Relaxed point defects in Pb3TiO6 (Cmc21)

Each is one defect in a periodic cell, named by the atoms that it adds and removes. Nearby atoms may have rearranged, and its site needn't be the most stable one. Unless it was free, the lattice is the bulk crystal's, which may come from another functional.

Tl in place of one Pb atom (O48Pb23Ti8Tl, charge -1), loosely relaxed in r2SCAN+rVV10:
80
Lattice="-9.3341 0 5.408 -9.3341 0 -5.408 0 -12.0528 0" pbc="T T T"
Ti -9.34 -3.328 -5.054
O -9.351 -5.086 -4.939
O -9.331 -9.155 -4.101
O -7.947 -2.652 -4.031
O -10.72 -2.631 -4.026
O -10.742 -11.887 -3.891
O -7.934 -11.898 -3.893
Pb -9.341 -1.101 -2.723
Pb -6.423 -10.854 -2.453
Pb -12.251 -10.848 -2.452
Pb -11.073 -4.811 -2.474
Pb -7.597 -4.809 -2.474
Ti -9.335 -8.736 -2.337
Ti -13.977 -2.738 -2.344
Ti -4.689 -2.739 -2.343
O -13.96 -0.983 -2.254
O -4.719 -0.984 -2.253
O -9.339 -6.977 -2.162
O -14.01 -8.833 -1.412
O -4.668 -8.834 -1.412
O -9.338 -2.821 -1.431
O -10.719 -9.457 -1.311
O -7.951 -9.455 -1.308
O -15.364 -3.436 -1.313
O -12.6 -3.432 -1.302
O -6.066 -3.44 -1.304
O -3.302 -3.432 -1.313
O -15.376 -6.23 -1.242
O -12.622 -6.238 -1.241
O -6.049 -6.238 -1.238
O -3.296 -6.231 -1.246
O -10.714 -0.207 -1.198
O -7.96 -0.211 -1.201
Pb -9.335 -10.933 -0.009
Pb -14.003 -4.923 -0.023
Pb -4.667 -4.922 -0.023
Pb -16.935 -7.294 0.218
Pb -11.081 -7.258 0.235
Pb -7.594 -7.256 0.236
Pb -1.739 -7.297 0.217
Pb -15.776 -1.228 0.254
Pb -12.263 -1.208 0.268
Pb -6.41 -1.213 0.267
Pb -2.899 -1.218 0.253
O -14.008 -11.081 0.436
O -4.677 -11.081 0.439
Ti -14.009 -9.323 0.352
Ti -4.671 -9.323 0.353
Ti -9.338 -3.272 0.352
O -9.345 -5.026 0.471
O -9.328 -9.198 1.267
O -13.992 -3.22 1.297
O -4.666 -3.22 1.297
O -15.391 -8.629 1.387
O -12.629 -8.622 1.382
O -6.047 -8.615 1.382
O -3.285 -8.636 1.386
O -10.712 -2.574 1.395
O -7.957 -2.587 1.393
O -10.714 -11.81 1.486
O -7.958 -11.819 1.484
O -15.38 -5.826 1.467
O -12.623 -5.819 1.462
O -6.049 -5.815 1.465
O -3.293 -5.831 1.464
Pb -14.006 -7.137 2.677
Pb -4.67 -7.136 2.678
Pb -9.338 -1.092 2.718
Pb -11.086 -4.789 2.939
Pb -7.585 -4.789 2.94
Pb -12.241 -10.816 2.974
Pb -6.431 -10.825 2.975
Ti -9.333 -8.723 3.043
O -9.332 -6.959 3.138
O -10.755 -9.37 4.03
O -7.918 -9.375 4.04
O -9.341 -2.848 3.991
O -10.749 -0.229 4.162
O -7.92 -0.239 4.158
Tl -9.333 -10.927 5.406

Tl in place of one Pb atom (O48Pb23Ti8Tl, charge +1), loosely relaxed in r2SCAN+rVV10:
80
Lattice="-9.3341 0 5.408 -9.3341 0 -5.408 0 -12.0528 0" pbc="T T T"
Tl -9.404 -11.121 -5.19
Ti -9.302 -3.516 -5.246
O -8.314 -2.483 -4.073
O -9.311 -9.333 -4.048
O -7.773 -11.832 -3.768
O -10.664 -0.203 -3.705
Pb -4.803 -7.072 -2.497
Pb -13.977 -7.015 -2.549
O -9.912 -7 -2.514
Pb -11.154 -4.407 -2.48
Ti -4.738 -2.675 -2.482
Pb -9.08 -1.002 -2.506
Ti -9.267 -8.663 -2.378
Pb -12.092 -10.869 -2.334
Pb -6.345 -10.536 -2.346
Pb -7.688 -4.682 -2.313
Ti -14.158 -2.597 -2.347
O -6.449 -2.841 -1.962
O -7.571 -8.678 -1.684
O -12.483 -2.616 -1.703
O -9.333 -2.762 -1.402
O -10.378 -9.676 -1.301
O -12.795 -5.604 -1.252
O -3.697 -3.564 -1.251
O -4.686 -8.786 -1.239
O -13.207 -8.524 -1.239
O -3.22 -6.315 -1.172
O -15.3 -3.603 -1.237
O -7.856 -11.912 -1.101
O -15.448 -6.426 -1.085
O -6.009 -5.926 -1.084
O -10.608 -0.29 -0.987
Pb -11.112 -6.954 -0.201
O -18.062 -5.203 0.145
O -13.677 -10.983 0.239
Pb -9.387 -11.045 0.172
Pb -14.257 -5.002 0.153
O -9.974 -4.963 0.236
Pb -4.451 -5.015 0.173
Pb -6.399 -1.384 0.252
Pb -15.911 -1.211 0.327
Ti -13.395 -9.274 0.444
Pb -1.603 -7.413 0.439
Pb -16.867 -7.318 0.385
Pb -7.442 -7.278 0.392
Ti -9.378 -3.296 0.361
Pb -2.911 -1.49 0.431
Pb -12.295 -1.202 0.359
Ti -4.565 -9.386 0.485
O -5.148 -11.06 0.602
O -1.692 -3.363 0.711
O -7.732 -3.192 1.071
O -8.821 -9.275 1.159
O -13.68 -3.302 1.237
O -2.944 -9.138 1.265
O -14.804 -8.546 1.412
O -4.688 -3.237 1.36
O -11.854 -8.984 1.481
O -12.814 -6.126 1.462
O -10.515 -2.348 1.481
O -8.017 -0.165 1.544
O -5.743 -8.426 1.566
O -3.177 -6.075 1.564
O -15.591 -5.826 1.641
O -5.916 -5.738 1.634
O -10.725 -11.616 1.791
Ti -10.158 -8.698 2.351
O -9.894 -6.983 2.45
Pb -6.529 -10.979 2.823
Pb -11.284 -4.981 2.818
O -13.619 -0.968 2.905
Pb -9.461 -1.038 2.892
O -5.427 -0.919 2.925
Pb -7.618 -4.804 2.983
Pb -12.39 -11.062 3.225
O -9.041 -2.884 3.873
O -9.312 -9.46 3.951
O -10.807 -9.295 4.102
O -7.995 -0.141 4.295
O -10.838 -0.328 4.382

Tl in place of one Pb atom (O48Pb23Ti8Tl, atomic moments summing to 0.9 μB), relaxed in r2SCAN+rVV10:
80
Lattice="-9.3341 0 5.408 -9.3341 0 -5.408 0 -12.0528 0" pbc="T T T"
Ti -9.285 -3.45 -5.087
O -8.881 -5.172 -4.947
O -9.022 -9.39 -4.184
O -10.842 -3.08 -4.195
O -8.067 -2.441 -4.141
O -10.891 -11.908 -3.957
O -8.568 -10.457 -3.239
Pb -9.394 -1.001 -2.656
Pb -4.5 -7.102 -2.567
O -13.267 -1.044 -2.597
Pb -13.782 -7.024 -2.543
Pb -7.545 -4.872 -2.503
Pb -12.3 -10.731 -2.366
O -8.422 -7.182 -2.354
Pb -11.001 -4.624 -2.354
Ti -4.818 -2.691 -2.397
Ti -14.053 -2.613 -2.4
Pb -6.376 -10.63 -2.257
Ti -9.188 -8.799 -2.292
O -10.879 -8.764 -1.733
O -6.365 -2.789 -1.493
O -15.631 -2.504 -1.511
O -12.908 -3.648 -1.38
O -5.278 -8.673 -1.341
O -14.383 -8.618 -1.308
O -15.226 -5.735 -1.254
O -3.641 -3.659 -1.306
O -10.715 -11.812 -1.184
O -5.884 -5.882 -1.242
O -10.071 -2.537 -1.203
O -7.951 -0.248 -1.1
O -3.181 -6.509 -0.973
O -12.491 -6.304 -1.025
O -8.202 -9.527 -0.853
Tl -0.463 -10.936 -0.192
O -4.03 -11.042 -0.105
O -8.63 -5.001 -0.114
Pb -12.029 -1.398 0.01
O -13.281 -11.03 0.088
Pb -16.715 -7.352 0.111
Pb -7.413 -7.306 0.077
Pb -4.499 -5.016 0.135
Pb -9.254 -11.081 0.229
Pb -13.813 -4.998 0.183
Ti -13.941 -9.39 0.32
Ti -4.631 -9.416 0.281
Ti -9.369 -3.414 0.277
Pb -6.436 -1.251 0.274
Pb -3.006 -1.261 0.319
Pb -15.754 -1.216 0.349
Pb -10.953 -7.315 0.369
Pb -1.691 -7.322 0.493
O -6.124 -9.471 1.229
O -15.493 -9.327 1.214
O -10.85 -3.507 1.267
O -14.425 -3.292 1.264
O -8.158 -2.423 1.305
O -10.075 -9.507 1.426
O -12.787 -8.417 1.414
O -3.5 -8.407 1.396
O -5.261 -3.464 1.442
O -10.548 -0.383 1.444
O -5.823 -6.253 1.463
O -15.208 -6.236 1.452
O -3.106 -5.661 1.629
O -12.497 -5.736 1.717
O -7.9 -11.775 1.757
Pb -7.293 -4.565 2.707
Pb -12.278 -11.167 2.768
O -9.608 -6.935 2.76
Pb -9.136 -1.152 2.903
O -13.639 -1 2.879
Ti -9.626 -8.694 3.015
Pb -6.465 -10.681 3.162
Pb -10.982 -4.841 3.184
O -8.077 -9.271 3.726
O -9.252 -2.984 3.925
O -10.894 -0.422 4.063
O -10.906 -9.217 4.288
O -8.12 -0.13 4.553

One interstitial H atom (HO48Pb24Ti8, charge +1), relaxed in r2SCAN+rVV10:
81
Lattice="-9.3341 0 5.408 -9.3341 0 -5.408 0 -12.0528 0" pbc="T T T"
Pb -9.439 -11.009 -5.216
Ti -9.219 -3.339 -5.129
O -7.689 -3.318 -4.237
O -9.024 -9.296 -4.078
O -10.383 -2.38 -4.101
O -8.058 -0.149 -3.905
O -10.764 -11.721 -3.645
O -5.39 -1.033 -2.789
Pb -14.179 -7.061 -2.565
Pb -4.834 -7.048 -2.542
Pb -11.149 -4.804 -2.468
Pb -9.471 -0.988 -2.509
Pb -6.472 -10.828 -2.397
Ti -9.287 -8.639 -2.361
O -9.984 -6.997 -2.373
Ti -13.918 -2.631 -2.42
Ti -4.631 -2.616 -2.421
Pb -7.596 -4.706 -2.274
Pb -12.279 -10.787 -2.234
O -7.723 -8.728 -1.462
O -12.363 -2.561 -1.529
O -3.079 -2.55 -1.537
O -8.95 -2.688 -1.427
O -10.445 -9.645 -1.314
O -13.434 -8.593 -1.291
O -3.414 -5.791 -1.269
O -15.055 -3.635 -1.335
O -5.752 -3.629 -1.343
O -8.077 -11.854 -1.196
O -4.112 -8.585 -1.248
O -12.753 -5.81 -1.247
O -15.46 -6.373 -1
O -6.124 -6.345 -0.997
O -10.747 -0.276 -0.919
O -14.737 -10.995 -0.073
O -5.447 -11.019 -0.091
Pb -11.297 -7.364 -0.006
O -0.525 -5.097 0.02
Pb -2.08 -7.518 0.079
Pb -14.171 -5 0.147
O -10.119 -4.95 0.063
Pb -9.445 -10.957 0.21
Pb -4.793 -4.995 0.154
Ti -13.999 -9.402 0.302
Ti -4.737 -9.428 0.309
Ti -9.324 -3.358 0.263
Pb -15.779 -1.188 0.282
Pb -6.463 -1.229 0.332
Pb -16.966 -7.334 0.417
Pb -7.684 -7.267 0.383
Pb -12.26 -1.261 0.427
Pb -2.922 -1.286 0.426
O -7.748 -3.369 1.136
O -12.467 -9.479 1.208
O -3.197 -9.493 1.22
O -9.03 -9.221 1.357
O -15.126 -8.406 1.404
O -5.865 -8.404 1.377
O -12.765 -6.283 1.444
O -13.39 -3.476 1.416
O -4.142 -3.393 1.354
O -10.416 -2.34 1.373
O -3.434 -6.272 1.463
O -8.055 -0.117 1.507
O -15.462 -5.679 1.706
O -6.116 -5.678 1.694
O -10.763 -11.691 1.759
Pb -11.368 -4.69 2.63
O -5.37 -1.051 2.638
Pb -9.464 -0.98 2.88
Pb -6.444 -10.807 3.03
Ti -9.219 -8.607 3.11
Pb -7.596 -4.686 3.062
Pb -12.268 -10.752 3.157
O -9.738 -6.897 3.293
O -7.661 -8.843 3.99
O -8.88 -2.637 4.044
O -10.424 -9.63 4.091
O -8.047 -11.874 4.208
O -10.742 -0.288 4.466
H -9.7 -5.678 4.64

One interstitial H atom (HO48Pb24Ti8, charge -1), loosely relaxed in r2SCAN+rVV10:
81
Lattice="-9.3341 0 5.408 -9.3341 0 -5.408 0 -12.0528 0" pbc="T T T"
Ti -10.054 -3.286 -4.885
O -8.493 -2.656 -4.08
O -9.698 -9.56 -4.025
O -10.415 -0.257 -3.994
O -7.642 -12.028 -3.91
O -11.434 -3.036 -3.699
O -8.394 -7.08 -2.794
Pb -11.803 -10.504 -2.75
Pb -4.821 -7.026 -2.699
Pb -6.051 -11.154 -2.566
Ti -13.158 -2.836 -2.607
Pb -9.089 -1.062 -2.558
Ti -9.158 -8.655 -2.481
Pb -13.804 -7.163 -2.537
Pb -7.505 -4.558 -2.461
Ti -4.56 -2.481 -2.474
O -13.232 -1.104 -2.367
O -4.046 -0.769 -2.276
Pb -10.802 -5.073 -2.146
O -6.285 -2.574 -1.939
O -14.056 -9.144 -1.646
O -10.741 -8.571 -1.647
O -14.726 -3.51 -1.533
O -8.054 -9.659 -1.401
O -3.552 -3.572 -1.377
O -10.456 -11.806 -1.272
O -9.482 -2.688 -1.303
H -6.718 -9.077 -1.203
O -5.72 -8.857 -1.08
O -12.454 -6.372 -1.054
O -15.139 -6.261 -1.143
O -3.18 -6.276 -1.056
O -5.994 -5.662 -1.144
O -12.181 -3.589 -1.115
O -7.71 -0.251 -1.138
Pb -13.782 -4.784 -0.002
Pb -18.375 -11.121 0.11
Pb -9.075 -10.989 0.105
Ti -14.169 -9.622 0.139
Pb -4.466 -4.993 0.143
O -0.57 -4.992 0.087
Pb -12.273 -1.021 0.109
Pb -2.962 -0.983 0.08
O -9.538 -5.158 0.194
Pb -15.935 -1.732 0.164
O -14.254 -11.426 0.311
Pb -1.731 -7.209 0.344
Pb -16.828 -7.111 0.314
Pb -7.654 -7.001 0.344
Pb -6.369 -1.519 0.323
Ti -9.353 -3.385 0.37
O -4.516 -11.128 0.538
Pb -11.149 -7.38 0.508
Ti -5.094 -9.46 0.571
O -12.675 -9.015 0.966
O -7.713 -3.154 1.045
O -15.572 -8.903 1.052
O -9.322 -9.222 1.181
O -3.705 -8.427 1.245
O -4.789 -3.212 1.208
O -13.777 -2.869 1.16
O -15.524 -5.404 1.293
O -10.852 -11.612 1.538
O -12.603 -5.612 1.539
O -10.517 -2.466 1.536
O -6.571 -9.329 1.568
O -5.926 -6.05 1.551
O -8.096 -0.122 1.587
O -3.195 -5.753 1.73
O -8.37 -7.011 2.683
Pb -9.758 -0.932 2.84
Ti -8.965 -8.676 2.902
Pb -6.382 -11.192 3.008
Pb -12.098 -10.251 2.964
Pb -7.177 -4.762 3.026
Pb -11.108 -4.75 3.106
O -10.622 -8.559 3.606
O -8.035 -9.849 4.071
O -8.112 -0.616 4.22
O -10.723 -11.586 4.271
O -10.374 -2.392 4.37

One interstitial H atom (HO48Pb24Ti8, atomic moments summing to 0.9 μB), loosely relaxed in r2SCAN+rVV10:
81
Lattice="-9.3341 0 5.408 -9.3341 0 -5.408 0 -12.0528 0" pbc="T T T"
Pb -9.211 -10.894 -5.311
Ti -9.431 -3.42 -5.127
O -11.02 -3.414 -4.264
O -8.32 -2.391 -4.054
O -10.658 -0.206 -3.918
O -10.11 -9.414 -3.798
O -7.913 -11.718 -3.681
Pb -12.013 -10.614 -2.728
O -8.676 -7.025 -2.718
O -13.313 -1.082 -2.702
Pb -9.219 -0.996 -2.572
Pb -13.898 -7.113 -2.487
Pb -4.625 -7.028 -2.529
Pb -7.587 -4.791 -2.506
Ti -14.078 -2.672 -2.438
Ti -4.796 -2.673 -2.434
Pb -6.443 -10.736 -2.283
Ti -9.429 -8.608 -2.295
Pb -11.106 -4.718 -2.283
O -15.624 -2.673 -1.529
O -6.321 -2.666 -1.545
O -5.19 -8.655 -1.354
O -10.954 -8.583 -1.355
O -3.635 -3.636 -1.391
O -10.626 -11.736 -1.251
O -8.261 -9.669 -1.306
O -14.26 -8.858 -1.34
O -12.958 -3.667 -1.333
O -9.967 -2.537 -1.305
O -15.329 -5.934 -1.197
O -5.987 -5.804 -1.212
O -3.278 -6.382 -0.951
O -7.932 -0.343 -0.987
O -12.604 -6.349 -0.936
O -8.611 -4.984 -0.104
Pb -12.032 -1.197 -0.085
O -3.832 -10.937 0.015
O -18.021 -5.038 0.079
Pb -9.195 -11.022 0.191
Pb -7.552 -7.19 0.215
Pb -13.926 -5.01 0.156
Pb -4.547 -5.028 0.185
Ti -4.714 -9.389 0.278
Pb -16.924 -7.271 0.3
Ti -9.391 -3.402 0.26
Pb -2.885 -1.231 0.278
Ti -14.094 -9.479 0.41
Pb -15.808 -1.292 0.37
Pb -6.437 -1.298 0.417
Pb -11.114 -7.285 0.515
Pb -1.717 -7.287 0.457
O -13.571 -11.193 0.571
O -6.242 -9.505 1.183
O -15.673 -9.264 1.245
O -10.915 -3.527 1.171
O -5.204 -3.401 1.318
O -8.247 -2.414 1.333
O -9.848 -9.41 1.397
O -12.95 -8.414 1.43
O -3.599 -8.371 1.367
O -14.54 -3.396 1.355
O -10.58 -0.255 1.406
O -5.957 -6.25 1.503
O -15.361 -6.188 1.488
O -7.882 -11.756 1.708
O -12.678 -5.681 1.766
O -3.283 -5.709 1.786
H -13.657 -0.322 1.904
O -8.667 -6.949 2.566
O -13.495 -0.921 2.681
Pb -7.515 -4.789 2.933
Pb -9.219 -1.053 2.857
Ti -9.249 -8.603 2.954
Pb -6.303 -10.843 3.084
Pb -12.029 -10.615 3.059
Pb -11.087 -4.757 3.12
O -7.986 -9.537 3.866
O -10.746 -8.702 3.999
O -9.743 -2.77 3.981
O -10.652 -12.02 4.159
O -7.897 -0.335 4.364

One Pb vacancy (O48Pb23Ti8), relaxed in r2SCAN+rVV10:
79
Lattice="-9.3341 0 5.408 -18.6683 0 0 0 -12.0528 0" pbc="T T T"
O -4.437 -11.089 0.148
Pb -18.756 -11 0.086
Pb -9.328 -11.036 0.092
Pb -4.775 -5.074 0.119
Pb -14.11 -4.955 0.222
Ti -9.352 -3.434 0.209
Ti -18.566 -3.34 0.245
Pb -1.399 -7.173 0.336
Pb -12.261 -1.27 0.299
Ti -4.184 -9.366 0.362
Pb -7.464 -7.484 0.382
Pb -2.975 -1.15 0.368
O -17.032 -3.525 1.116
O -7.935 -3.848 1.171
O -5.617 -8.602 1.287
O -3.273 -6.227 1.338
O -4.338 -3.391 1.293
O -13.543 -3.244 1.276
O -10.461 -2.363 1.286
O -8.078 -0.404 1.332
O -17.394 -0.3 1.326
O -17.846 -9.578 1.366
O -8.525 -9.564 1.441
O -12.616 -6.136 1.364
O -19.675 -2.399 1.417
O -2.813 -9.041 1.52
O -20.075 -11.672 1.644
O -10.724 -11.637 1.599
O -14.51 -8.695 1.593
O -15.365 -5.889 1.588
O -11.316 -8.799 1.723
O -6 -5.865 1.752
Pb -6.518 -11.042 2.523
O -19.025 -7.076 2.508
Pb -15.828 -10.807 2.559
Ti -9.75 -8.672 2.594
O -9.381 -6.955 2.645
Pb -23.236 -7.229 2.689
Pb -13.917 -7.082 2.827
Pb -18.748 -1.015 2.791
Pb -9.548 -1.005 2.791
Pb -12.302 -10.547 2.932
Ti -18.371 -8.705 2.89
Pb -16.892 -4.953 2.946
Pb -20.584 -4.569 2.875
O -5.451 -1.157 2.903
Pb -11.098 -4.627 2.991
Ti -23.37 -2.757 2.974
Ti -13.885 -2.668 3.002
O -14.599 -1.052 3.022
Pb -7.666 -5.081 3.109
Pb -21.492 -10.656 3.181
O -16.869 -8.771 3.836
O -21.764 -2.693 3.82
O -12.288 -2.697 3.836
O -8.082 -11.818 4.013
O -19.564 -9.651 4.035
O -22.294 -5.765 4.042
O -12.709 -5.697 4.041
O -15.056 -3.715 4.001
O -8.765 -2.534 4.043
O -17.287 -11.835 4.061
O -24.436 -3.808 4.094
O -17.949 -2.545 4.125
O -10.25 -9.541 4.168
O -25.64 -8.614 4.182
O -22.578 -8.64 4.234
O -13.137 -8.584 4.161
O -24.939 -7.338 4.216
O -10.833 -0.22 4.325
O -15.31 -6.457 4.358
O -19.992 -0.362 4.365
O -19.61 -4.837 5.049
O -24.274 -10.839 5.24
Ti -24.115 -9.083 5.244
Pb -15.993 -1.525 5.182
Pb -20.606 -7.222 5.316
O -10.078 -4.861 5.273
Pb -25.259 -1.269 5.26
